Relaxed point defects in Nb3SI4Cl3 (P3m1)

Each is one defect in a periodic cell, named by the atoms that it adds and removes. Nearby atoms may have rearranged, and its site needn't be the most stable one. Unless it was free, the lattice is the bulk crystal's, which may come from another functional.

One interstitial H atom (Cl15HI20Nb15S5, charge +1), loosely relaxed in r2SCAN+rVV10:
56
Lattice="-3.691 6.393 -6.4637 -7.382 0 6.4637 7.382 12.7859 6.4637" pbc="T T T"
S -3.69 6.393 -4.745
Cl -3.701 4.341 -1.629
Cl -5.454 7.406 -1.631
Cl -1.915 7.391 -1.634
I -3.686 10.664 -1.596
Cl 0.033 10.753 -1.615
Nb -2.273 5.549 -0.07
Nb -5.129 5.557 -0.061
Nb -3.678 8.034 -0.079
Nb -1.412 11.963 -0.064
Nb 1.446 11.987 -0.05
Nb -0.001 1.641 -0.044
Nb 0.015 14.459 -0.041
I -5.481 3.186 1.533
I -1.887 3.171 1.533
I -7.371 6.447 1.534
I -0.023 6.454 1.542
I -5.561 9.569 1.5
I -1.813 9.568 1.515
I -3.683 12.838 1.518
I 1.887 15.959 1.549
I 1.797 9.592 1.558
S -3.689 6.394 1.685
S 0.003 12.794 1.702
Cl -5.367 7.381 4.79
Cl 1.949 7.422 4.839
Cl -5.613 1.012 4.863
I -7.351 4.268 4.904
Cl -3.695 4.39 4.887
Cl -1.942 7.425 4.896
I -3.675 10.645 4.9
I 3.694 10.663 4.898
Cl 0.008 10.758 4.865
Cl -5.595 13.828 4.855
Cl -1.759 13.815 4.862
Cl 1.768 13.814 4.869
Cl 5.619 13.8 4.857
I -0.005 17.045 4.889
Cl -3.689 17.138 4.865
Nb -2.229 5.562 6.429
Nb -1.42 11.977 6.427
Nb 1.438 11.97 6.435
Nb 5.949 11.958 6.43
Nb 0.002 14.451 6.435
Nb -2.258 18.348 6.43
Nb -5.166 5.564 6.492
Nb -3.702 8.102 6.499
H -5.135 7.235 7.255
I -5.502 3.188 8.01
I -1.811 9.575 8.023
I 1.807 9.563 8.006
I -3.684 12.836 8.012
I 3.698 12.838 8.014
I -1.884 15.963 8.022
S 0.005 12.796 8.188
S -3.569 6.333 8.264

One interstitial H atom (Cl15HI20Nb15S5, charge -1), loosely relaxed in r2SCAN+rVV10:
56
Lattice="-3.691 6.393 -6.4637 -7.382 0 6.4637 7.382 12.7859 6.4637" pbc="T T T"
S -3.684 6.405 -4.714
Cl -3.682 4.366 -1.597
Cl -5.459 7.422 -1.585
Cl -1.919 7.435 -1.573
I -3.705 10.668 -1.513
Cl -0.009 10.754 -1.546
Nb 0.012 1.67 -0.003
Nb -9.637 5.576 -0.007
Nb -5.115 5.573 -0.021
Nb -2.253 5.58 -0.018
Nb -3.698 8.057 -0.006
Nb -1.447 11.965 0.022
Nb 1.422 11.964 0.021
Nb -0.001 14.446 0.007
I -1.906 3.159 1.546
I -5.5 3.171 1.562
I -7.382 6.434 1.559
I -5.587 9.544 1.589
I -1.798 9.556 1.575
I -3.678 12.868 1.605
I 1.895 15.974 1.58
S -3.686 6.387 1.726
I -0.061 6.404 1.653
I 1.81 9.643 1.661
S -0.007 12.804 1.768
Cl -5.245 7.297 4.542
Cl -3.68 4.413 4.84
Cl -5.618 1.022 4.878
I -7.359 4.276 4.928
Cl -1.965 7.39 4.853
Cl 1.923 7.415 4.909
I 3.707 10.67 4.926
Cl 0.003 10.75 4.89
Cl -5.63 13.798 4.897
Cl -1.764 13.8 4.889
Cl 1.76 13.8 4.877
Cl 5.629 13.811 4.883
I 0.001 17.047 4.92
Cl -3.688 17.155 4.882
I -3.695 10.644 4.963
Nb -5.105 5.625 6.476
Nb -2.299 5.592 6.511
Nb -3.731 8.007 6.485
Nb -1.431 11.953 6.465
Nb 1.434 11.962 6.46
Nb 5.959 11.968 6.459
Nb 0.006 14.438 6.457
H -5.453 7.415 6.802
I -5.507 3.173 8.023
I -1.793 9.577 8.026
I 1.788 9.565 8.034
I 3.69 12.845 8.031
I -3.679 12.859 8.031
I -1.879 15.969 8.029
S 0.004 12.789 8.215
S -3.686 6.388 8.309

One interstitial H atom (Cl15HI20Nb15S5, atomic moments summing to 0.9 μB), loosely relaxed in r2SCAN+rVV10:
56
Lattice="-3.691 6.393 -6.4637 -7.382 0 6.4637 7.382 12.7859 6.4637" pbc="T T T"
S -3.69 6.401 -4.721
Cl -3.696 4.36 -1.602
Cl -5.46 7.418 -1.587
Cl -1.925 7.422 -1.587
Cl 0 10.755 -1.563
I -3.705 10.674 -1.543
Nb 0.004 1.658 -0.014
Nb -5.126 5.566 -0.025
Nb -2.27 5.57 -0.032
Nb -3.693 8.053 -0.022
Nb -1.438 11.965 -0.002
Nb 1.426 11.976 -0.001
Nb 0 14.455 -0.002
I -5.496 3.174 1.562
I -1.879 3.182 1.552
I -7.382 6.432 1.559
I -0.046 6.411 1.61
I -5.584 9.563 1.562
I -1.802 9.563 1.569
I 1.799 9.62 1.626
I -3.693 12.866 1.572
I 1.89 15.97 1.571
S -3.692 6.393 1.722
S -0.006 12.801 1.752
Cl -5.304 7.336 4.669
Cl -5.617 1.019 4.88
I -7.366 4.271 4.926
Cl -3.691 4.396 4.871
Cl -1.952 7.41 4.883
Cl 1.924 7.419 4.895
I -3.696 10.649 4.938
I 3.697 10.669 4.918
Cl 0.002 10.753 4.888
Cl -5.623 13.812 4.889
Cl -1.765 13.805 4.884
Cl 1.759 13.806 4.884
Cl 5.622 13.81 4.88
I -0.002 17.049 4.916
Cl -3.693 17.15 4.881
Nb -5.136 5.589 6.5
Nb -2.275 5.581 6.482
Nb -3.712 8.057 6.51
Nb -1.431 11.962 6.456
Nb 1.432 11.964 6.457
Nb 5.95 11.967 6.453
Nb -0.002 14.446 6.455
Nb -2.259 18.356 6.452
H -5.332 7.345 6.999
I -5.521 3.183 8.042
I -1.787 9.577 8.045
I 1.786 9.563 8.031
I -3.687 12.844 8.029
I 3.69 12.853 8.03
I -1.89 15.966 8.036
S 0 12.794 8.21
S -3.653 6.373 8.301
